Relaxed structures from a DFT study of these cases:
- a 2-atom Ti cluster on Cu(100)
- a single Ti adatom on Cu(100)
- a 3-atom Ti cluster on Cu(100)
- a 4-atom Ti cluster on Cu(100)
- a 5-atom Ti cluster on Cu(100)
- a 6-atom Ti cluster on Cu(100)

They can include metastable forms and reference structures, such as a clean host or a free molecule. Learned potentials proposed many of the starting structures, and made any amorphous part.

A slab (Cu80Ti5, net moment 2.9 μB), relaxed in RPBE with the first 32 atoms held:
85
Lattice="10.3891 0 0 0 10.3891 0 0 0 26.409" pbc="T T F"
Cu 0 0 2.063
Cu 2.598 0 2.063
Cu 5.194 0 2.063
Cu 7.792 0 2.063
Cu 0 2.598 2.063
Cu 2.598 2.598 2.063
Cu 5.194 2.598 2.063
Cu 7.792 2.598 2.063
Cu 0 5.194 2.063
Cu 2.598 5.194 2.063
Cu 5.194 5.194 2.063
Cu 7.792 5.194 2.063
Cu 0 7.792 2.063
Cu 2.598 7.792 2.063
Cu 5.194 7.792 2.063
Cu 7.792 7.792 2.063
Cu 1.299 1.299 3.9
Cu 3.896 1.299 3.9
Cu 6.493 1.299 3.9
Cu 9.091 1.299 3.9
Cu 1.299 3.896 3.9
Cu 3.896 3.896 3.9
Cu 6.493 3.896 3.9
Cu 9.091 3.896 3.9
Cu 1.299 6.493 3.9
Cu 3.896 6.493 3.9
Cu 6.493 6.493 3.9
Cu 9.091 6.493 3.9
Cu 1.299 9.091 3.9
Cu 3.896 9.091 3.9
Cu 6.493 9.091 3.9
Cu 9.091 9.091 3.9
Cu 2.602 0.004 5.735
Cu 5.188 0.001 5.738
Cu 7.783 0.011 5.745
Cu 10.379 0.008 5.746
Cu -0.001 2.597 5.745
Cu 2.6 2.587 5.741
Cu 5.187 2.599 5.74
Cu 7.789 2.607 5.75
Cu 0.005 5.188 5.733
Cu 2.61 5.181 5.734
Cu 5.2 5.193 5.725
Cu 7.791 5.199 5.736
Cu 2.612 7.783 5.735
Cu 5.198 7.786 5.736
Cu 7.785 7.798 5.736
Cu 10.388 7.797 5.741
Cu 1.318 6.469 7.537
Cu 1.316 9.106 7.534
Cu 1.291 1.293 7.589
Cu 3.874 1.279 7.6
Cu 6.469 1.302 7.572
Cu 9.082 1.32 7.597
Cu 1.315 3.874 7.575
Cu 3.894 3.874 7.598
Cu 6.482 3.934 7.56
Cu 9.107 3.919 7.579
Cu 3.928 6.46 7.567
Cu 6.516 6.512 7.593
Cu 9.084 6.501 7.561
Cu 3.901 9.083 7.577
Cu 6.483 9.09 7.587
Cu 9.054 9.099 7.564
Cu 7.73 2.692 9.318
Cu 2.645 7.72 9.321
Cu 0.044 7.794 9.279
Cu 7.689 0.021 9.425
Cu 2.596 2.54 9.435
Cu 5.185 2.592 9.374
Cu 0.053 5.199 9.384
Cu 2.614 5.153 9.38
Cu 5.226 5.191 9.369
Cu 7.839 5.236 9.437
Cu 5.189 7.791 9.383
Cu 5.163 10.383 9.399
Cu 10.356 10.375 9.359
Cu 0.04 2.679 9.468
Cu 7.755 7.811 9.498
Cu 2.615 10.317 9.472
Ti 8.944 1.453 11.192
Ti 9.404 6.71 11.255
Ti 1.306 8.742 11.316
Ti 1.102 1.035 11.373
Ti 9.116 9.249 11.437

A slab (Cu80Ti5, net moment 2.6 μB), relaxed in PBEsol with the first 32 atoms held:
85
Lattice="10.08 0 0 0 10.08 0 0 0 25.623" pbc="T T F"
Cu 0 0 2.002
Cu 2.52 0 2.002
Cu 5.04 0 2.002
Cu 7.56 0 2.002
Cu 0 2.52 2.002
Cu 2.52 2.52 2.002
Cu 5.04 2.52 2.002
Cu 7.56 2.52 2.002
Cu 0 5.04 2.002
Cu 2.52 5.04 2.002
Cu 5.04 5.04 2.002
Cu 7.56 5.04 2.002
Cu 0 7.56 2.002
Cu 2.52 7.56 2.002
Cu 5.04 7.56 2.002
Cu 7.56 7.56 2.002
Cu 1.26 1.26 3.783
Cu 3.78 1.26 3.783
Cu 6.3 1.26 3.783
Cu 8.82 1.26 3.783
Cu 1.26 3.78 3.783
Cu 3.78 3.78 3.783
Cu 6.3 3.78 3.783
Cu 8.82 3.78 3.783
Cu 1.26 6.3 3.783
Cu 3.78 6.3 3.783
Cu 6.3 6.3 3.783
Cu 8.82 6.3 3.783
Cu 1.26 8.82 3.783
Cu 3.78 8.82 3.783
Cu 6.3 8.82 3.783
Cu 8.82 8.82 3.783
Cu 2.524 0.004 5.563
Cu 5.032 0.001 5.567
Cu 7.551 0.012 5.574
Cu 10.069 0.008 5.578
Cu 2.521 2.509 5.57
Cu 5.032 2.521 5.57
Cu 7.558 2.53 5.58
Cu 10.078 2.519 5.576
Cu 0.004 5.034 5.563
Cu 2.532 5.025 5.563
Cu 5.047 5.038 5.555
Cu 7.56 5.044 5.566
Cu 2.534 7.551 5.565
Cu 5.044 7.554 5.565
Cu 7.554 7.566 5.565
Cu 10.079 7.565 5.572
Cu 6.274 1.265 7.347
Cu 6.287 3.818 7.337
Cu 1.281 6.27 7.313
Cu 3.816 6.264 7.34
Cu 8.812 6.306 7.34
Cu 1.283 8.835 7.31
Cu 8.78 8.83 7.339
Cu 3.759 1.241 7.375
Cu 1.253 1.256 7.369
Cu 8.809 1.283 7.379
Cu 1.278 3.759 7.352
Cu 3.779 3.759 7.373
Cu 8.836 3.805 7.358
Cu 6.321 6.319 7.368
Cu 3.788 8.811 7.353
Cu 6.283 8.82 7.357
Cu 7.494 2.617 9.046
Cu 2.571 7.478 9.042
Cu 0.046 7.564 8.992
Cu 7.452 0.019 9.14
Cu 5.028 2.515 9.102
Cu 0.055 5.045 9.119
Cu 2.54 4.995 9.109
Cu 5.072 5.037 9.1
Cu 5.037 7.56 9.116
Cu 5.007 10.075 9.13
Cu 10.045 10.059 9.077
Cu 2.521 2.467 9.158
Cu 0.038 2.597 9.184
Cu 7.601 5.084 9.16
Cu 7.521 7.586 9.209
Cu 2.537 10.01 9.187
Ti 8.671 1.406 10.854
Ti 9.123 6.528 10.903
Ti 1.071 0.982 11.042
Ti 1.305 8.448 10.977
Ti 8.835 8.983 11.122

A slab (Cu80Ti5, net moment 4.5 μB), relaxed in RPBE with the first 32 atoms held:
85
Lattice="10.3891 0 0 0 10.3891 0 0 0 26.409" pbc="T T F"
Cu 0 0 2.063
Cu 2.598 0 2.063
Cu 5.194 0 2.063
Cu 7.792 0 2.063
Cu 0 2.598 2.063
Cu 2.598 2.598 2.063
Cu 5.194 2.598 2.063
Cu 7.792 2.598 2.063
Cu 0 5.194 2.063
Cu 2.598 5.194 2.063
Cu 5.194 5.194 2.063
Cu 7.792 5.194 2.063
Cu 0 7.792 2.063
Cu 2.598 7.792 2.063
Cu 5.194 7.792 2.063
Cu 7.792 7.792 2.063
Cu 1.299 1.299 3.9
Cu 3.896 1.299 3.9
Cu 6.493 1.299 3.9
Cu 9.091 1.299 3.9
Cu 1.299 3.896 3.9
Cu 3.896 3.896 3.9
Cu 6.493 3.896 3.9
Cu 9.091 3.896 3.9
Cu 1.299 6.493 3.9
Cu 3.896 6.493 3.9
Cu 6.493 6.493 3.9
Cu 9.091 6.493 3.9
Cu 1.299 9.091 3.9
Cu 3.896 9.091 3.9
Cu 6.493 9.091 3.9
Cu 9.091 9.091 3.9
Cu 2.595 0.002 5.74
Cu 10.387 0 5.74
Cu 0 2.598 5.739
Cu 2.597 2.599 5.74
Cu 5.195 2.597 5.734
Cu 7.793 2.595 5.741
Cu 0.002 5.194 5.741
Cu 2.601 5.197 5.745
Cu 5.2 5.197 5.734
Cu 7.794 5.192 5.74
Cu 0 7.792 5.733
Cu 2.6 7.797 5.734
Cu 5.195 7.792 5.729
Cu 7.79 7.786 5.734
Cu 5.189 10.387 5.734
Cu 7.789 10.387 5.745
Cu 1.294 1.303 7.573
Cu 3.892 1.308 7.581
Cu 6.48 1.301 7.571
Cu 9.089 1.297 7.578
Cu 1.3 3.898 7.578
Cu 3.909 3.893 7.571
Cu 6.497 3.886 7.581
Cu 9.095 3.891 7.574
Cu 1.296 6.507 7.57
Cu 3.911 6.508 7.564
Cu 6.5 6.486 7.579
Cu 9.1 6.49 7.581
Cu 1.289 9.094 7.581
Cu 3.889 9.098 7.579
Cu 6.478 9.076 7.564
Cu 9.093 9.077 7.57
Cu 2.644 5.24 9.331
Cu 7.746 10.343 9.332
Cu 2.593 0.004 9.369
Cu 5.182 0.004 9.367
Cu 0 2.597 9.375
Cu 2.662 2.62 9.441
Cu 5.194 2.598 9.399
Cu 7.727 2.574 9.44
Cu 5.207 5.192 9.368
Cu 7.796 5.191 9.369
Cu 0.023 5.259 9.441
Cu 0 7.792 9.399
Cu 2.594 7.804 9.367
Cu 5.195 7.793 9.355
Cu 7.795 7.78 9.367
Cu 10.366 10.324 9.44
Ti 8.952 1.161 11.347
Ti 1.21 1.387 11.322
Ti 9.179 3.807 11.321
Ti 1.437 4.034 11.347
Ti 0 2.598 13.261

A slab (Cu80Ti5, net moment 0.9 μB), relaxed in PBEsol with the first 32 atoms held:
85
Lattice="10.08 0 0 0 10.08 0 0 0 25.623" pbc="T T F"
Cu 0 0 2.002
Cu 2.52 0 2.002
Cu 5.04 0 2.002
Cu 7.56 0 2.002
Cu 0 2.52 2.002
Cu 2.52 2.52 2.002
Cu 5.04 2.52 2.002
Cu 7.56 2.52 2.002
Cu 0 5.04 2.002
Cu 2.52 5.04 2.002
Cu 5.04 5.04 2.002
Cu 7.56 5.04 2.002
Cu 0 7.56 2.002
Cu 2.52 7.56 2.002
Cu 5.04 7.56 2.002
Cu 7.56 7.56 2.002
Cu 1.26 1.26 3.783
Cu 3.78 1.26 3.783
Cu 6.3 1.26 3.783
Cu 8.82 1.26 3.783
Cu 1.26 3.78 3.783
Cu 3.78 3.78 3.783
Cu 6.3 3.78 3.783
Cu 8.82 3.78 3.783
Cu 1.26 6.3 3.783
Cu 3.78 6.3 3.783
Cu 6.3 6.3 3.783
Cu 8.82 6.3 3.783
Cu 1.26 8.82 3.783
Cu 3.78 8.82 3.783
Cu 6.3 8.82 3.783
Cu 8.82 8.82 3.783
Cu 5.039 7.56 5.55
Cu 0.001 0.004 5.573
Cu 2.518 0.003 5.575
Cu 5.039 0 5.561
Cu 7.562 0.001 5.573
Cu 0.001 2.52 5.575
Cu 2.515 2.521 5.574
Cu 5.038 2.52 5.562
Cu 7.565 2.519 5.571
Cu 0.002 5.035 5.573
Cu 2.518 5.038 5.575
Cu 5.039 5.04 5.561
Cu 7.562 5.038 5.573
Cu 0.002 7.56 5.563
Cu 2.52 7.561 5.562
Cu 7.561 7.559 5.56
Cu 6.293 1.265 7.346
Cu 6.292 3.771 7.344
Cu 3.788 6.308 7.337
Cu 6.291 6.308 7.333
Cu 8.83 6.307 7.346
Cu 3.788 8.813 7.336
Cu 6.293 8.81 7.335
Cu 8.828 8.811 7.349
Cu 1.256 1.264 7.368
Cu 3.785 1.269 7.351
Cu 8.822 1.26 7.363
Cu 1.258 3.778 7.369
Cu 3.786 3.774 7.352
Cu 8.825 3.775 7.362
Cu 1.255 6.307 7.351
Cu 1.253 8.815 7.352
Cu 5.04 0.002 9.092
Cu 5.044 2.517 9.132
Cu 10.075 2.52 9.149
Cu 5.044 5.035 9.094
Cu 2.562 5.083 9.068
Cu 7.519 5.078 9.052
Cu 0.002 7.561 9.135
Cu 2.519 7.563 9.094
Cu 5.042 7.559 9.079
Cu 7.567 7.551 9.095
Cu 2.56 10.043 9.064
Cu 7.517 10.034 9.06
Cu 2.585 2.523 9.169
Cu 7.493 2.519 9.158
Cu 10.079 5.106 9.165
Cu 10.076 10.016 9.167
Ti 8.719 3.874 10.947
Ti 1.342 1.175 10.951
Ti 8.714 1.172 10.958
Ti 1.336 3.865 10.957
Ti 10.026 2.494 12.721

A slab (Cu80Ti6, net moment 9.4 μB), relaxed in r2SCAN+rVV10 with the first 32 atoms held:
86
Lattice="10.0709 0 0 0 10.0709 0 0 0 25.6" pbc="T T F"
Cu 0 0 2
Cu 2.518 0 2
Cu 5.035 0 2
Cu 7.553 0 2
Cu 0 2.518 2
Cu 2.518 2.518 2
Cu 5.035 2.518 2
Cu 7.553 2.518 2
Cu 0 5.035 2
Cu 2.518 5.035 2
Cu 5.035 5.035 2
Cu 7.553 5.035 2
Cu 0 7.553 2
Cu 2.518 7.553 2
Cu 5.035 7.553 2
Cu 7.553 7.553 2
Cu 1.259 1.259 3.78
Cu 3.777 1.259 3.78
Cu 6.294 1.259 3.78
Cu 8.812 1.259 3.78
Cu 1.259 3.777 3.78
Cu 3.777 3.777 3.78
Cu 6.294 3.777 3.78
Cu 8.812 3.777 3.78
Cu 1.259 6.294 3.78
Cu 3.777 6.294 3.78
Cu 6.294 6.294 3.78
Cu 8.812 6.294 3.78
Cu 1.259 8.812 3.78
Cu 3.777 8.812 3.78
Cu 6.294 8.812 3.78
Cu 8.812 8.812 3.78
Cu 2.516 0 5.574
Cu 5.035 0.005 5.564
Cu 7.558 0.003 5.566
Cu 2.514 2.521 5.568
Cu 5.029 2.527 5.562
Cu 7.562 2.526 5.569
Cu 10.066 2.515 5.569
Cu 2.52 5.031 5.565
Cu 5.034 5.036 5.554
Cu 7.552 5.028 5.558
Cu 10.069 5.029 5.566
Cu 7.555 7.548 5.564
Cu 2.518 7.555 5.576
Cu 5.04 7.552 5.561
Cu 10.069 7.55 5.572
Cu 0 10.069 5.575
Cu 3.767 1.274 7.35
Cu 6.297 1.28 7.315
Cu 6.277 3.797 7.346
Cu 1.252 6.279 7.34
Cu 3.795 6.289 7.331
Cu 6.299 6.287 7.338
Cu 3.797 8.816 7.348
Cu 6.3 8.807 7.335
Cu 1.255 1.262 7.356
Cu 8.818 1.252 7.365
Cu 1.254 3.769 7.353
Cu 3.773 3.782 7.358
Cu 8.818 3.779 7.364
Cu 8.807 6.276 7.351
Cu 1.254 8.812 7.351
Cu 8.803 8.803 7.35
Cu 2.525 7.525 9.042
Cu 2.554 0.035 9.141
Cu 7.482 0.004 9.137
Cu 5.077 0.059 9.066
Cu 5.026 2.534 9.118
Cu 7.514 2.552 9.065
Cu 0.007 5.025 9.142
Cu 2.506 5.007 9.118
Cu 5.024 5.04 9.135
Cu 7.543 5.036 9.117
Cu 7.552 7.528 9.115
Cu 10.034 7.479 9.137
Cu 10.068 10.032 9.122
Cu 2.518 2.536 9.152
Cu 0.017 2.555 9.165
Cu 5.123 7.541 9.155
Ti 8.712 1.357 10.998
Ti 3.62 6.438 11.014
Ti 3.919 8.937 10.958
Ti 8.771 8.886 11.031
Ti 1.218 1.07 11.076
Ti 1.38 8.487 11.08

A slab (Cu80Ti6, net moment 2.6 μB), relaxed in r2SCAN+rVV10 with the first 32 atoms held:
86
Lattice="10.0709 0 0 0 10.0709 0 0 0 25.6" pbc="T T F"
Cu 0 0 2
Cu 2.518 0 2
Cu 5.035 0 2
Cu 7.553 0 2
Cu 0 2.518 2
Cu 2.518 2.518 2
Cu 5.035 2.518 2
Cu 7.553 2.518 2
Cu 0 5.035 2
Cu 2.518 5.035 2
Cu 5.035 5.035 2
Cu 7.553 5.035 2
Cu 0 7.553 2
Cu 2.518 7.553 2
Cu 5.035 7.553 2
Cu 7.553 7.553 2
Cu 1.259 1.259 3.78
Cu 3.777 1.259 3.78
Cu 6.294 1.259 3.78
Cu 8.812 1.259 3.78
Cu 1.259 3.777 3.78
Cu 3.777 3.777 3.78
Cu 6.294 3.777 3.78
Cu 8.812 3.777 3.78
Cu 1.259 6.294 3.78
Cu 3.777 6.294 3.78
Cu 6.294 6.294 3.78
Cu 8.812 6.294 3.78
Cu 1.259 8.812 3.78
Cu 3.777 8.812 3.78
Cu 6.294 8.812 3.78
Cu 8.812 8.812 3.78
Cu 2.517 0.002 5.569
Cu 7.549 0.004 5.575
Cu 10.063 0.002 5.575
Cu 0.005 2.516 5.568
Cu 2.526 2.512 5.569
Cu 5.03 2.523 5.562
Cu 7.554 2.52 5.57
Cu 0.006 5.032 5.559
Cu 2.53 5.031 5.561
Cu 5.037 5.03 5.55
Cu 7.551 5.035 5.557
Cu 5.035 7.549 5.562
Cu 2.522 7.553 5.568
Cu 7.548 7.558 5.572
Cu 10.065 7.562 5.573
Cu 5.031 10.069 5.566
Cu 6.27 1.274 7.332
Cu 1.278 3.771 7.334
Cu 6.302 3.793 7.35
Cu 8.823 3.787 7.344
Cu 1.267 6.284 7.325
Cu 3.795 6.277 7.346
Cu 6.288 6.279 7.337
Cu 8.803 6.282 7.324
Cu 1.255 8.827 7.338
Cu 3.772 1.247 7.361
Cu 1.257 1.256 7.365
Cu 8.819 1.274 7.356
Cu 3.794 3.777 7.362
Cu 3.779 8.811 7.352
Cu 6.28 8.806 7.363
Cu 8.785 8.824 7.371
Cu 10.068 7.535 9.048
Cu 7.464 0.071 9.091
Cu 2.548 2.52 9.095
Cu 5.044 2.511 9.108
Cu 7.533 2.565 9.086
Cu 0.044 5.023 9.106
Cu 2.53 5.025 9.111
Cu 5.07 5.034 9.102
Cu 2.544 7.513 9.059
Cu 7.478 7.464 9.118
Cu 5.016 7.553 9.118
Cu 5.017 10.067 9.136
Cu 10.058 0.02 9.162
Cu 0.024 2.595 9.157
Cu 7.606 5.027 9.173
Cu 2.549 10.033 9.175
Ti 8.8 1.384 11.048
Ti 1.217 8.573 11.026
Ti 8.497 8.823 10.96
Ti 1.305 1.271 11.052
Ti 9.195 6.408 11.073
Ti 10.062 9.749 12.918

A slab (Cu80Ti6, net moment 2.5 μB), relaxed in r2SCAN+rVV10 with the first 32 atoms held:
86
Lattice="10.0709 0 0 0 10.0709 0 0 0 25.6" pbc="T T F"
Cu 0 0 2
Cu 2.518 0 2
Cu 5.035 0 2
Cu 7.553 0 2
Cu 0 2.518 2
Cu 2.518 2.518 2
Cu 5.035 2.518 2
Cu 7.553 2.518 2
Cu 0 5.035 2
Cu 2.518 5.035 2
Cu 5.035 5.035 2
Cu 7.553 5.035 2
Cu 0 7.553 2
Cu 2.518 7.553 2
Cu 5.035 7.553 2
Cu 7.553 7.553 2
Cu 1.259 1.259 3.78
Cu 3.777 1.259 3.78
Cu 6.294 1.259 3.78
Cu 8.812 1.259 3.78
Cu 1.259 3.777 3.78
Cu 3.777 3.777 3.78
Cu 6.294 3.777 3.78
Cu 8.812 3.777 3.78
Cu 1.259 6.294 3.78
Cu 3.777 6.294 3.78
Cu 6.294 6.294 3.78
Cu 8.812 6.294 3.78
Cu 1.259 8.812 3.78
Cu 3.777 8.812 3.78
Cu 6.294 8.812 3.78
Cu 8.812 8.812 3.78
Cu 5.008 0.014 5.572
Cu 7.528 0.011 5.566
Cu 2.51 2.51 5.557
Cu 7.538 2.546 5.554
Cu 10.063 2.507 5.564
Cu 5.008 2.559 5.556
Cu 0.014 5.008 5.572
Cu 2.559 5.008 5.556
Cu 7.556 5.045 5.58
Cu 5.06 5.06 5.592
Cu 0.011 7.528 5.566
Cu 2.546 7.538 5.554
Cu 5.045 7.556 5.58
Cu 7.551 7.551 5.571
Cu 2.507 10.063 5.564
Cu 10.065 10.065 5.558
Cu 3.705 1.29 7.345
Cu 8.767 1.273 7.321
Cu 6.221 1.351 7.286
Cu 1.29 3.705 7.345
Cu 1.352 6.221 7.286
Cu 1.273 8.767 7.321
Cu 8.797 8.797 7.302
Cu 1.218 1.218 7.363
Cu 3.8 3.8 7.411
Cu 6.306 3.836 7.397
Cu 8.805 3.753 7.364
Cu 3.836 6.306 7.397
Cu 8.825 6.283 7.359
Cu 6.355 6.355 7.434
Cu 3.753 8.805 7.364
Cu 6.283 8.825 7.359
Cu 4.88 0.066 9.047
Cu 7.337 0.217 9.017
Cu 0.066 4.88 9.047
Cu 0.217 7.337 9.017
Cu 2.492 2.492 9.123
Cu 5.042 2.536 9.123
Cu 2.537 5.042 9.123
Cu 9.977 9.977 9.055
Cu 10.033 2.398 9.177
Cu 7.558 2.606 9.198
Cu 5.094 5.094 9.206
Cu 7.614 5.066 9.2
Cu 2.606 7.557 9.198
Cu 5.066 7.614 9.2
Cu 2.398 10.033 9.177
Ti 7.909 7.909 9.632
Cu 6.445 6.445 10.902
Ti 8.574 0.424 11.096
Ti 9.187 6.075 11.083
Ti 0.424 8.575 11.096
Ti 6.075 9.187 11.082
Ti 8.167 8.167 12.376

A slab (Cu80Ti6, net moment 8 μB), relaxed in RPBE with the first 32 atoms held:
86
Lattice="10.3891 0 0 0 10.3891 0 0 0 26.409" pbc="T T F"
Cu 0 0 2.063
Cu 2.598 0 2.063
Cu 5.194 0 2.063
Cu 7.792 0 2.063
Cu 0 2.598 2.063
Cu 2.598 2.598 2.063
Cu 5.194 2.598 2.063
Cu 7.792 2.598 2.063
Cu 0 5.194 2.063
Cu 2.598 5.194 2.063
Cu 5.194 5.194 2.063
Cu 7.792 5.194 2.063
Cu 0 7.792 2.063
Cu 2.598 7.792 2.063
Cu 5.194 7.792 2.063
Cu 7.792 7.792 2.063
Cu 1.299 1.299 3.9
Cu 3.896 1.299 3.9
Cu 6.493 1.299 3.9
Cu 9.091 1.299 3.9
Cu 1.299 3.896 3.9
Cu 3.896 3.896 3.9
Cu 6.493 3.896 3.9
Cu 9.091 3.896 3.9
Cu 1.299 6.493 3.9
Cu 3.896 6.493 3.9
Cu 6.493 6.493 3.9
Cu 9.091 6.493 3.9
Cu 1.299 9.091 3.9
Cu 3.896 9.091 3.9
Cu 6.493 9.091 3.9
Cu 9.091 9.091 3.9
Cu 2.598 0.001 5.743
Cu 5.197 0.008 5.737
Cu 7.794 0.007 5.738
Cu 10.385 0.001 5.744
Cu 2.596 2.602 5.739
Cu 5.19 2.608 5.74
Cu 7.799 2.607 5.745
Cu 10.384 2.596 5.742
Cu 2.601 5.186 5.739
Cu 5.195 5.196 5.73
Cu 7.79 5.188 5.735
Cu 10.388 5.185 5.738
Cu 2.599 7.79 5.746
Cu 5.202 7.791 5.732
Cu 7.791 7.787 5.734
Cu 10.385 7.785 5.739
Cu 1.295 1.303 7.572
Cu 3.885 1.315 7.576
Cu 6.499 1.318 7.554
Cu 9.095 1.296 7.597
Cu 1.297 3.88 7.588
Cu 3.888 3.901 7.594
Cu 6.476 3.923 7.578
Cu 9.102 3.894 7.596
Cu 1.291 6.47 7.563
Cu 3.919 6.485 7.554
Cu 6.495 6.5 7.576
Cu 9.085 6.477 7.575
Cu 1.289 9.085 7.557
Cu 3.921 9.093 7.563
Cu 6.498 9.091 7.569
Cu 9.077 9.083 7.568
Cu 5.218 0.062 9.349
Cu 7.758 2.643 9.348
Cu 2.603 7.761 9.287
Cu 2.623 0.025 9.401
Cu 2.597 2.594 9.444
Cu 5.191 2.622 9.385
Cu 0.005 5.175 9.405
Cu 2.581 5.163 9.413
Cu 5.177 5.213 9.424
Cu 7.779 5.207 9.381
Cu 10.348 7.71 9.416
Cu 7.805 7.784 9.406
Cu 0.006 10.345 9.368
Cu 7.711 10.387 9.438
Cu 0.04 2.624 9.476
Cu 5.292 7.799 9.467
Ti 8.994 1.37 11.276
Ti 3.736 6.686 11.276
Ti 3.961 9.205 11.264
Ti 9.156 9.241 11.331
Ti 1.23 0.979 11.393
Ti 1.429 8.716 11.374

A slab (Cu80Ti6, net moment 2.6 μB), relaxed in PBEsol with the first 32 atoms held:
86
Lattice="10.08 0 0 0 10.08 0 0 0 25.623" pbc="T T F"
Cu 0 0 2.002
Cu 2.52 0 2.002
Cu 5.04 0 2.002
Cu 7.56 0 2.002
Cu 0 2.52 2.002
Cu 2.52 2.52 2.002
Cu 5.04 2.52 2.002
Cu 7.56 2.52 2.002
Cu 0 5.04 2.002
Cu 2.52 5.04 2.002
Cu 5.04 5.04 2.002
Cu 7.56 5.04 2.002
Cu 0 7.56 2.002
Cu 2.52 7.56 2.002
Cu 5.04 7.56 2.002
Cu 7.56 7.56 2.002
Cu 1.26 1.26 3.783
Cu 3.78 1.26 3.783
Cu 6.3 1.26 3.783
Cu 8.82 1.26 3.783
Cu 1.26 3.78 3.783
Cu 3.78 3.78 3.783
Cu 6.3 3.78 3.783
Cu 8.82 3.78 3.783
Cu 1.26 6.3 3.783
Cu 3.78 6.3 3.783
Cu 6.3 6.3 3.783
Cu 8.82 6.3 3.783
Cu 1.26 8.82 3.783
Cu 3.78 8.82 3.783
Cu 6.3 8.82 3.783
Cu 8.82 8.82 3.783
Cu 2.522 -0.001 5.569
Cu 5.046 0.01 5.566
Cu 7.56 0.009 5.565
Cu 10.071 0.004 5.572
Cu 2.521 2.524 5.565
Cu 5.035 2.528 5.573
Cu 7.567 2.532 5.576
Cu 10.074 2.521 5.57
Cu 2.523 5.029 5.568
Cu 5.042 5.04 5.56
Cu 7.558 5.038 5.569
Cu 10.078 5.029 5.569
Cu 10.074 7.549 5.568
Cu 2.524 7.551 5.577
Cu 5.05 7.559 5.561
Cu 7.556 7.557 5.563
Cu 1.264 1.272 7.335
Cu 6.306 1.274 7.34
Cu 6.281 3.812 7.344
Cu 1.248 6.261 7.34
Cu 3.811 6.281 7.328
Cu 1.248 8.808 7.313
Cu 3.813 8.825 7.33
Cu 8.792 8.811 7.338
Cu 3.771 1.272 7.357
Cu 8.815 1.268 7.371
Cu 1.263 3.761 7.37
Cu 3.763 3.778 7.38
Cu 8.841 3.785 7.382
Cu 6.306 6.322 7.364
Cu 8.809 6.287 7.358
Cu 6.31 8.828 7.353
Cu 2.539 7.52 8.979
Cu 0.004 10.052 9.03
Cu 5.054 0.067 9.089
Cu 5.043 2.552 9.116
Cu 7.515 2.579 9.058
Cu 5.03 5.058 9.132
Cu 7.541 5.057 9.115
Cu 10.044 7.503 9.112
Cu 2.519 10.068 9.105
Cu 0.076 2.54 9.207
Cu 2.535 2.477 9.182
Cu 2.489 4.992 9.158
Cu 10.076 5.03 9.157
Cu 5.131 7.601 9.183
Cu 7.582 7.56 9.162
Cu 7.489 10.06 9.194
Ti 8.7 1.413 10.872
Ti 3.677 6.452 10.901
Ti 3.804 8.983 10.966
Ti 1.404 8.137 11.115
Ti 9.099 9.062 11.073
Ti 1.151 0.659 11.15

A slab (Cu80Ti6, net moment 0.8 μB), relaxed in RPBE with the first 32 atoms held:
86
Lattice="10.3891 0 0 0 10.3891 0 0 0 26.409" pbc="T T F"
Cu 0 0 2.063
Cu 2.598 0 2.063
Cu 5.194 0 2.063
Cu 7.792 0 2.063
Cu 0 2.598 2.063
Cu 2.598 2.598 2.063
Cu 5.194 2.598 2.063
Cu 7.792 2.598 2.063
Cu 0 5.194 2.063
Cu 2.598 5.194 2.063
Cu 5.194 5.194 2.063
Cu 7.792 5.194 2.063
Cu 0 7.792 2.063
Cu 2.598 7.792 2.063
Cu 5.194 7.792 2.063
Cu 7.792 7.792 2.063
Cu 1.299 1.299 3.9
Cu 3.896 1.299 3.9
Cu 6.493 1.299 3.9
Cu 9.091 1.299 3.9
Cu 1.299 3.896 3.9
Cu 3.896 3.896 3.9
Cu 6.493 3.896 3.9
Cu 9.091 3.896 3.9
Cu 1.299 6.493 3.9
Cu 3.896 6.493 3.9
Cu 6.493 6.493 3.9
Cu 9.091 6.493 3.9
Cu 1.299 9.091 3.9
Cu 3.896 9.091 3.9
Cu 6.493 9.091 3.9
Cu 9.091 9.091 3.9
Cu 2.598 0.005 5.736
Cu 5.19 -0.001 5.738
Cu 7.783 0.009 5.742
Cu 10.381 0.008 5.741
Cu 0.003 2.603 5.743
Cu 2.601 2.594 5.743
Cu 5.186 2.606 5.739
Cu 7.791 2.61 5.744
Cu 0.007 5.185 5.732
Cu 2.608 5.18 5.737
Cu 5.2 5.182 5.726
Cu 7.792 5.191 5.733
Cu 2.605 7.785 5.738
Cu 5.199 7.785 5.735
Cu 7.785 7.796 5.737
Cu 10.386 7.799 5.742
Cu 1.306 6.468 7.542
Cu 9.084 6.48 7.541
Cu 1.302 9.11 7.544
Cu 1.293 1.303 7.583
Cu 3.879 1.284 7.592
Cu 6.464 1.322 7.552
Cu 9.092 1.329 7.571
Cu 1.305 3.885 7.594
Cu 3.899 3.879 7.604
Cu 6.51 3.918 7.591
Cu 9.115 3.914 7.598
Cu 3.923 6.458 7.56
Cu 6.502 6.479 7.572
Cu 3.899 9.086 7.568
Cu 6.486 9.085 7.589
Cu 9.058 9.112 7.572
Cu 2.637 7.724 9.298
Cu -0.001 7.787 9.274
Cu 10.371 0.028 9.383
Cu 7.687 0.094 9.357
Cu 2.598 2.555 9.414
Cu 5.197 2.587 9.375
Cu 7.775 2.654 9.372
Cu 0.046 5.223 9.435
Cu 2.612 5.168 9.389
Cu 5.232 5.191 9.369
Cu 7.744 7.71 9.4
Cu 5.184 7.785 9.371
Cu 5.168 10.381 9.391
Cu 0.018 2.678 9.495
Cu 7.873 5.206 9.471
Cu 2.626 10.331 9.451
Ti 8.863 9.154 11.212
Ti 1.318 8.783 11.286
Ti 1.211 1.077 11.405
Ti 9.056 1.372 11.36
Ti 9.718 6.853 11.499
Ti 10.276 9.778 13.242
